Relaxed surfaces of NNi4In2Pt2 (P4/mmm)

Miller indices refer to the conventional cell with roughly a = 3.9 Å, c = 7.5 Å. A slab's termination, or an adsorbate's site, needn't be the most stable one. Unless it was free, the lattice is the bulk crystal's, which may come from another functional.

A (001) slab (4 In, 2 N, 8 Ni and 4 Pt atoms), relaxed in r2SCAN with the first 9 atoms held:
18
Lattice="3.8863 0 0 0 3.8863 0 0 0 28.0484" pbc="T T F"
Pt 1.943 0 11.062
Pt 0 1.943 11.062
In 0 0 13.035
Ni 1.943 1.943 13.095
Ni 1.943 0 14.953
Ni 0 1.943 14.953
N 1.943 1.943 14.953
Ni 1.943 1.943 16.812
In 0 0 16.872
N 1.943 1.943 7.169
Ni 1.943 0 7.285
Ni 0 1.943 7.285
Ni 1.943 1.943 9.047
In 0 0 9.079
Pt 1.943 0 18.841
Pt 0 1.943 18.841
Ni 1.943 1.943 20.563
In 0 0 20.939

A (112) slab (20 In, 10 N, 40 Ni and 20 Pt atoms), relaxed in r2SCAN:
90
Lattice="9.5283 0 0 0 10.9921 0 0 0 25.564" pbc="T T F"
N 7.743 10.987 7.76
In 4.897 5.492 7.938
In 4.768 0.002 8.045
In 0.071 2.898 8.03
In 0.063 8.093 8.032
Ni 9.428 0.016 8.292
Pt 2.381 1.355 8.328
Pt 2.368 9.643 8.318
Ni 7.244 1.552 8.386
Pt 2.517 4.152 8.375
Pt 2.512 6.841 8.367
Ni 7.223 9.439 8.383
Ni 4.769 2.693 8.498
Ni 7.204 4.191 8.496
Ni 0.03 5.493 8.472
Ni 7.202 6.792 8.493
Ni 4.759 8.3 8.482
N 6.352 2.824 9.405
N 6.34 8.158 9.394
Pt 0.718 1.39 10.471
Pt 0.785 4.1 10.538
Pt 0.785 6.888 10.533
Pt 0.709 9.601 10.462
Ni 5.573 9.64 10.542
Ni 3.27 10.988 10.533
In 7.872 0 10.552
Ni 5.587 1.369 10.571
In 3.18 2.725 10.587
Ni 7.873 2.744 10.579
Ni 5.576 4.09 10.629
Ni 3.286 5.503 10.576
In 7.917 5.495 10.571
Ni 5.561 6.886 10.608
Ni 7.859 8.246 10.572
In 3.178 8.27 10.575
N 4.754 0.006 11.634
N 4.775 5.489 11.658
In 1.619 0.009 12.702
Ni 6.269 0.014 12.74
Ni 3.98 1.374 12.782
Pt 8.745 1.374 12.782
Ni 1.692 2.734 12.824
Ni 3.997 4.112 12.791
Pt 8.747 4.118 12.788
In 1.641 5.486 12.761
Ni 6.288 5.477 12.771
Ni 3.98 6.87 12.782
Pt 8.745 6.87 12.782
Ni 1.673 8.263 12.793
In 6.32 8.254 12.803
Ni 3.964 9.628 12.772
Pt 8.742 9.623 12.776
In 6.342 2.739 12.862
N 3.207 2.742 13.93
N 3.186 8.251 13.906
Ni 2.384 9.65 14.935
Ni 0.088 0.004 14.985
In 4.781 0.023 14.977
Ni 2.374 1.379 14.993
In 0.089 2.748 15.012
Ni 4.691 2.752 15.031
Ni 2.388 4.1 15.022
Ni 0.101 5.494 14.992
In 4.783 5.47 14.989
Ni 2.399 6.854 14.956
Pt 7.175 6.852 15.031
In 0.044 8.245 14.993
Ni 4.675 8.237 14.988
Pt 7.176 9.64 15.026
Pt 7.243 1.358 15.093
Pt 7.251 4.139 15.102
N 1.62 5.582 16.17
N 1.608 10.916 16.159
Ni 3.192 0.055 17.066
Ni 3.202 5.44 17.082
Ni 0.759 6.948 17.071
Ni 7.93 8.247 17.092
Ni 0.756 9.549 17.068
Ni 0.717 1.196 17.178
Pt 5.58 1.393 17.236
Pt 5.593 4.097 17.246
Ni 0.738 4.301 17.181
Pt 5.449 6.899 17.197
Pt 5.444 9.588 17.189
Ni 8.061 2.732 17.272
In 3.193 2.746 17.519
In 7.898 5.647 17.532
In 7.889 10.842 17.534
In 3.064 8.248 17.626
N 0.217 2.753 17.804

A (100) slab (6 In, 3 N, 12 Ni and 6 Pt atoms), relaxed in r2SCAN with the first 9 atoms held:
27
Lattice="3.8863 0 0 0 7.7834 0 0 0 24.0557" pbc="T T F"
Ni 1.943 0 11.056
In 0 1.919 11.056
Pt 1.943 3.892 11.056
In 0 5.865 11.056
Ni 0 0 12.999
N 1.943 0 12.999
Ni 1.943 1.858 12.999
Pt 0 3.892 12.999
Ni 1.943 5.925 12.999
In 0 1.903 7.005
In 0 5.88 7.005
Pt 1.943 3.892 7.23
Ni 1.943 0 7.345
Ni 0 0 9.15
Ni 1.943 1.878 9.123
Pt 0 3.892 9.097
Ni 1.943 5.906 9.123
N 1.943 0 9.16
Ni 1.943 0 14.905
In 0 1.931 14.958
Pt 1.943 3.892 14.979
In 0 5.852 14.958
Ni 0 0 16.739
Ni 1.943 1.825 16.74
Ni 1.943 5.959 16.74
N 1.943 0 16.866
Pt 0 3.892 16.886

A (111) slab (16 In, 8 N, 32 Ni and 16 Pt atoms), relaxed in r2SCAN:
72
Lattice="5.496 0 0 0 16.5085 0 0 0 24.705" pbc="T T F"
In 2.748 13.54 7.282
Ni 1.473 15.702 7.576
Ni 4.023 15.702 7.576
In 0 5.579 7.657
Ni 2.748 5.669 8.148
Ni 0 13.702 8.077
In 2.748 1.143 8.512
Pt 1.338 3.407 8.528
Pt 4.158 3.407 8.528
Pt 1.413 11.538 8.515
Pt 4.083 11.538 8.515
N 0 15.533 8.581
N 2.748 7.384 8.65
In 0 9.253 8.823
Ni 0 0.856 9.094
Ni 2.748 9.11 9.119
Ni 1.284 7.067 9.706
Ni 4.212 7.067 9.706
Ni 1.261 15.142 10.008
Ni 4.235 15.142 10.008
Ni 0 4.768 10.418
In 2.748 4.598 10.507
In 0 12.82 10.499
Ni 2.748 12.946 10.451
Pt 1.401 2.156 10.964
Pt 4.095 2.156 10.964
N 0 6.488 11.033
Pt 1.366 10.481 11.034
Pt 4.13 10.481 11.034
N 2.748 14.708 11.025
Ni 0 8.222 11.698
Ni 2.748 16.443 11.736
In 2.748 8.229 11.76
In 0 0.02 11.877
Ni 1.376 5.984 12.314
Ni 4.12 5.984 12.314
Ni 1.376 14.204 12.391
Ni 4.12 14.204 12.391
In 0 3.66 12.828
In 2.748 11.96 12.945
Ni 2.748 3.746 12.969
Ni 0 11.967 13.007
Pt 1.401 1.524 13.741
Pt 4.095 1.524 13.741
N 2.748 5.481 13.68
Pt 1.366 9.707 13.671
Pt 4.13 9.707 13.671
N 0 13.701 13.672
In 0 7.368 14.206
In 2.748 15.59 14.198
Ni 2.748 7.243 14.254
Ni 0 15.42 14.287
Ni 1.261 5.047 14.697
Ni 4.235 5.047 14.697
Ni 1.284 13.121 14.999
Ni 4.212 13.121 14.999
Ni 0 2.824 15.611
Ni 2.748 11.078 15.586
In 0 10.936 15.882
N 0 4.655 16.124
N 2.748 12.805 16.055
Pt 1.338 0.273 16.177
Pt 4.158 0.273 16.177
In 2.748 2.537 16.193
Pt 1.413 8.65 16.19
Pt 4.083 8.65 16.19
Ni 0 6.487 16.628
Ni 2.748 14.52 16.557
In 0 14.61 17.048
Ni 1.473 4.486 17.129
Ni 4.023 4.486 17.129
In 2.748 6.648 17.424
